Relaxed surfaces of W7Ge (P4/nmm)

Miller indices refer to the conventional cell with roughly a = 3.2 Å, c = 25.3 Å. A slab's termination, or an adsorbate's site, needn't be the most stable one. Unless it was free, the lattice is the bulk crystal's, which may come from another functional.

A (001) slab (2 Ge and 14 W atoms), relaxed in r2SCAN:
16
Lattice="3.1875 0 0 0 3.1875 0 0 0 37.909" pbc="T T F"
Ge 2.391 2.391 7.368
W 0.797 0.797 8.761
W 2.391 2.391 10.268
W 0.797 0.797 11.877
W 2.391 2.391 13.42
W 0.797 0.797 15.018
W 2.391 2.391 16.582
W 0.797 0.797 18.17
W 2.391 2.391 19.739
W 0.797 0.797 21.327
W 2.391 2.391 22.891
W 0.797 0.797 24.489
W 2.391 2.391 26.032
W 0.797 0.797 27.641
W 2.391 2.391 29.148
Ge 0.797 0.797 30.541

A (111) slab (10 Ge and 70 W atoms), relaxed in r2SCAN:
80
Lattice="4.5078 0 0 2.2539 24.8469 0 0 0 25.8202" pbc="T T F"
Ge 4.508 13.733 6.639
W 2.254 14.607 7.499
W 4.508 16.099 7.704
W 2.254 17.601 7.844
W 4.508 19.134 8.008
W 2.254 20.689 8.145
W 4.508 22.233 8.304
W 2.254 23.795 8.449
W 2.254 0.509 8.598
W 4.508 2.075 8.755
W 2.254 3.622 8.898
W 4.508 5.193 9.065
Ge 4.508 10.94 9.124
W 2.254 6.71 9.193
W 4.508 8.23 9.329
Ge 2.254 12.711 9.339
W 2.254 9.704 9.483
W 4.508 14.183 9.62
W 2.254 15.749 9.832
W 4.508 17.338 10.014
W 2.254 18.879 10.164
W 4.508 20.455 10.304
W 2.254 22.013 10.456
W 4.508 23.578 10.601
W 4.508 0.288 10.75
W 2.254 1.851 10.905
W 4.508 3.415 11.057
W 2.254 4.986 11.221
W 4.508 6.545 11.373
W 2.254 8.113 11.521
W 4.508 9.699 11.657
Ge 2.254 11.052 11.694
Ge 4.508 12.545 11.704
W 2.254 13.869 11.892
W 4.508 15.462 12.05
W 2.254 17.07 12.218
W 4.508 18.628 12.377
W 2.254 20.218 12.533
W 4.508 21.775 12.686
W 2.254 23.352 12.835
W 2.254 0.063 12.985
W 4.508 1.641 13.134
W 2.254 3.198 13.287
W 4.508 4.788 13.443
W 2.254 6.346 13.602
W 4.508 7.954 13.77
W 2.254 9.546 13.929
Ge 4.508 10.87 14.116
Ge 2.254 12.364 14.127
W 4.508 13.716 14.163
W 2.254 15.302 14.3
W 4.508 16.871 14.447
W 2.254 18.429 14.599
W 4.508 20.001 14.763
W 2.254 21.565 14.915
W 4.508 23.128 15.07
W 2.254 24.685 15.219
W 2.254 1.403 15.364
W 4.508 2.96 15.516
W 2.254 4.536 15.656
W 4.508 6.078 15.806
W 2.254 7.667 15.988
W 4.508 9.233 16.201
W 2.254 13.712 16.337
Ge 2.254 10.704 16.481
W 4.508 15.186 16.491
W 2.254 16.705 16.627
Ge 4.508 12.476 16.696
W 4.508 18.222 16.755
W 2.254 19.794 16.922
W 4.508 21.34 17.065
W 2.254 22.906 17.222
W 4.508 24.468 17.371
W 4.508 1.183 17.517
W 2.254 2.726 17.675
W 4.508 4.282 17.812
W 2.254 5.815 17.976
W 4.508 7.317 18.116
W 2.254 8.809 18.321
Ge 4.508 9.682 19.181

A (110) slab (10 Ge and 70 W atoms), relaxed in r2SCAN:
80
Lattice="4.5078 0 0 0 24.7445 0 0 0 23.7556" pbc="T T F"
Ge 2.254 11.112 6.828
Ge 0 13.633 6.828
W 0 9.996 7.428
W 2.254 14.748 7.428
W 0 0.785 7.469
W 2.254 2.356 7.473
W 0 3.907 7.463
W 2.254 5.471 7.478
W 0 7 7.46
W 2.254 8.516 7.46
W 0 16.229 7.46
W 2.254 17.745 7.46
W 0 19.273 7.478
W 2.254 20.838 7.463
W 0 22.389 7.473
W 2.254 23.96 7.469
Ge 0 11.636 9.442
Ge 2.254 13.108 9.442
W 2.254 0.782 9.633
W 0 2.354 9.637
W 2.254 3.922 9.636
W 0 5.502 9.647
W 2.254 7.062 9.647
W 0 8.651 9.638
W 2.254 10.247 9.589
W 0 14.498 9.589
W 2.254 16.093 9.638
W 0 17.682 9.647
W 2.254 19.242 9.647
W 0 20.822 9.636
W 2.254 22.391 9.637
W 0 23.962 9.633
W 0 0.782 11.878
W 2.254 2.365 11.878
W 0 3.929 11.878
W 2.254 5.523 11.878
W 0 7.089 11.878
W 2.254 8.703 11.878
W 0 10.3 11.878
Ge 2.254 11.614 11.878
Ge 0 13.13 11.878
W 2.254 14.444 11.878
W 0 16.041 11.878
W 2.254 17.655 11.878
W 0 19.221 11.878
W 2.254 20.815 11.878
W 0 22.38 11.878
W 2.254 23.962 11.878
W 2.254 0.782 14.122
W 0 2.354 14.119
W 2.254 3.922 14.12
W 0 5.502 14.109
W 2.254 7.062 14.108
W 0 8.651 14.118
W 2.254 16.093 14.118
W 0 17.682 14.108
W 2.254 19.242 14.109
W 0 20.822 14.12
W 2.254 22.391 14.119
W 0 23.962 14.122
W 2.254 10.247 14.167
W 0 14.498 14.167
Ge 0 11.636 14.313
Ge 2.254 13.108 14.313
W 0 0.785 16.287
W 2.254 2.356 16.282
W 0 3.907 16.293
W 2.254 5.471 16.277
W 0 7 16.296
W 2.254 8.516 16.296
W 0 9.996 16.327
W 2.254 14.748 16.327
W 0 16.229 16.296
W 2.254 17.745 16.296
W 0 19.273 16.277
W 2.254 20.838 16.293
W 0 22.389 16.282
W 2.254 23.96 16.287
Ge 2.254 11.112 16.928
Ge 0 13.633 16.928

A (112) slab (10 Ge and 70 W atoms), relaxed in r2SCAN:
80
Lattice="4.5078 0 0 0 25.1518 0 0 0 25.5463" pbc="T T F"
Ge 2.254 13.926 6.672
W 0 0.758 7.627
W 0 14.705 7.622
W 2.254 2.215 7.867
W 2.254 16.172 7.955
W 0 3.742 8.128
W 0 17.662 8.237
W 2.254 5.248 8.386
W 2.254 19.178 8.536
W 0 6.744 8.645
W 0 20.731 8.816
W 2.254 8.22 8.912
Ge 2.254 10.935 8.944
W 2.254 22.25 9.104
W 0 9.673 9.19
Ge 0 12.66 9.288
W 0 23.798 9.329
W 2.254 0.15 9.551
W 2.254 14.096 9.69
W 0 1.739 9.925
W 0 15.641 10.042
W 2.254 3.279 10.225
W 2.254 17.21 10.366
W 0 4.848 10.532
W 0 18.729 10.649
W 2.254 6.375 10.815
W 2.254 20.287 10.929
W 0 7.929 11.097
W 0 21.815 11.23
W 2.254 9.482 11.366
Ge 0 10.822 11.509
W 2.254 23.361 11.51
Ge 2.254 12.298 11.638
W 0 24.897 11.801
W 0 13.597 11.93
W 2.254 1.304 12.1
W 2.254 15.167 12.222
W 0 2.856 12.431
W 0 16.749 12.532
W 2.254 4.431 12.725
W 2.254 18.297 12.821
W 0 5.979 13.014
W 0 19.872 13.115
W 2.254 7.561 13.324
W 2.254 21.424 13.446
W 0 9.131 13.616
W 0 22.983 13.746
Ge 2.254 10.43 13.909
Ge 0 11.906 14.038
W 2.254 24.519 14.036
W 2.254 13.246 14.18
W 0 0.913 14.317
W 0 14.799 14.449
W 2.254 2.441 14.618
W 2.254 16.353 14.732
W 0 3.999 14.897
W 0 17.88 15.015
W 2.254 5.518 15.18
W 2.254 19.449 15.321
W 0 7.087 15.504
W 0 20.989 15.621
W 2.254 8.632 15.857
W 2.254 22.578 15.995
W 0 24.082 16.217
Ge 0 10.068 16.258
W 2.254 0.478 16.443
W 0 13.056 16.357
Ge 2.254 11.793 16.602
W 2.254 14.508 16.634
W 0 1.997 16.731
W 0 15.984 16.901
W 2.254 3.551 17.01
W 2.254 17.48 17.16
W 0 5.066 17.309
W 0 18.986 17.418
W 2.254 6.557 17.592
W 2.254 20.513 17.679
W 0 8.023 17.924
W 0 21.97 17.919
Ge 2.254 8.802 18.874

A (112) slab (10 Ge and 70 W atoms), relaxed in r2SCAN with the first 36 atoms held:
80
Lattice="4.5078 0 0 0 25.1518 0 0 0 27.7621" pbc="T T F"
Ge 2.254 10.387 11.522
W 0 22.967 11.523
Ge 0 11.937 11.805
W 2.254 24.508 11.804
W 2.254 13.237 12.042
W 0 0.919 12.089
W 0 14.819 12.33
W 2.254 2.467 12.371
W 2.254 16.355 12.61
W 0 4.028 12.655
W 2.254 5.565 12.935
W 0 17.892 12.89
W 0 7.101 13.215
W 2.254 19.453 13.174
W 2.254 8.683 13.503
W 0 21.001 13.456
Ge 0 9.983 13.74
W 2.254 22.563 13.741
Ge 2.254 11.533 14.022
W 0 24.104 14.021
W 2.254 0.516 14.306
W 0 12.833 14.259
W 2.254 14.415 14.547
W 0 2.063 14.588
W 0 15.951 14.827
W 2.254 3.624 14.872
W 2.254 17.488 15.107
W 0 5.161 15.152
W 2.254 6.697 15.432
W 0 19.05 15.392
W 0 8.279 15.72
W 2.254 20.597 15.673
Ge 2.254 9.579 15.957
W 0 22.159 15.958
Ge 0 11.129 16.24
W 2.254 23.701 16.239
Ge 0 13.643 6.656
W 2.254 14.387 7.653
W 0 15.826 8.027
W 2.254 17.308 8.275
W 0 18.808 8.571
W 2.254 20.333 8.841
W 0 21.851 9.126
Ge 2.254 12.479 9.42
W 2.254 23.391 9.402
W 0 24.935 9.681
W 0 13.791 9.818
W 2.254 1.334 9.973
W 2.254 15.273 10.108
W 0 2.867 10.238
W 0 16.851 10.432
W 2.254 4.436 10.539
W 2.254 18.346 10.708
W 0 5.945 10.788
W 0 19.908 10.977
W 2.254 7.491 11.066
W 2.254 21.429 11.258
W 0 8.949 11.408
W 2.254 12.568 16.354
W 0 0.087 16.504
W 0 14.025 16.696
W 2.254 1.608 16.785
W 2.254 15.571 16.975
W 0 3.17 17.055
W 0 17.081 17.223
W 2.254 4.665 17.33
W 2.254 18.649 17.524
W 0 6.243 17.654
W 0 20.182 17.789
W 2.254 7.725 17.944
W 2.254 21.733 18.081
Ge 0 9.037 18.342
W 0 23.276 18.36
W 2.254 24.817 18.636
W 0 1.183 18.921
W 2.254 2.708 19.191
W 0 4.208 19.487
W 2.254 5.69 19.735
W 0 7.13 20.109
Ge 2.254 7.873 21.106

A (102) slab (8 Ge and 56 W atoms), relaxed in r2SCAN:
64
Lattice="3.1875 0 0 0 25.5525 0 0 0 26.7756" pbc="T T F"
W 0.797 15.339 7.501
Ge 2.391 10.692 7.611
W 0.797 2.741 7.708
W 2.391 23.36 8.038
W 0.797 18.411 8.334
W 2.391 13.55 8.372
W 0.797 5.833 8.455
W 2.391 0.961 8.652
W 0.797 8.985 8.976
W 0.797 21.539 8.958
W 2.391 16.525 9.246
W 2.391 4.004 9.42
Ge 0.797 11.761 9.521
W 0.797 24.546 9.754
W 2.391 7.055 10.114
W 2.391 19.552 10.057
W 0.797 14.523 10.409
W 0.797 2.037 10.597
Ge 2.391 9.866 10.807
W 2.391 22.599 10.914
W 0.797 17.589 11.253
W 0.797 5.12 11.403
W 2.391 12.59 11.516
W 2.391 0.109 11.712
W 0.797 20.659 12.013
W 0.797 8.185 12.106
W 2.391 15.661 12.319
W 2.391 3.208 12.489
Ge 0.797 10.927 12.775
W 0.797 23.731 12.822
W 2.391 18.733 13.134
W 2.391 6.26 13.271
W 0.797 13.726 13.505
W 0.797 1.253 13.642
Ge 2.391 9.059 14
W 2.391 21.807 13.954
W 0.797 16.778 14.287
W 0.797 4.324 14.456
W 2.391 11.801 14.67
W 2.391 24.879 14.762
W 0.797 19.877 15.064
W 0.797 7.395 15.26
W 2.391 14.866 15.373
W 2.391 2.397 15.523
W 0.797 22.94 15.862
Ge 0.797 10.12 15.969
W 2.391 17.949 16.178
W 2.391 5.463 16.367
W 0.797 0.434 16.719
W 0.797 12.931 16.662
W 2.391 20.992 17.021
Ge 2.391 8.225 17.254
W 0.797 15.982 17.356
W 0.797 3.461 17.529
W 2.391 11.001 17.8
W 2.391 24 17.818
W 0.797 19.025 18.124
W 2.391 14.153 18.321
W 2.391 1.575 18.442
W 0.797 6.436 18.404
W 0.797 22.178 18.737
W 2.391 17.244 19.068
Ge 0.797 9.294 19.165
W 2.391 4.647 19.275
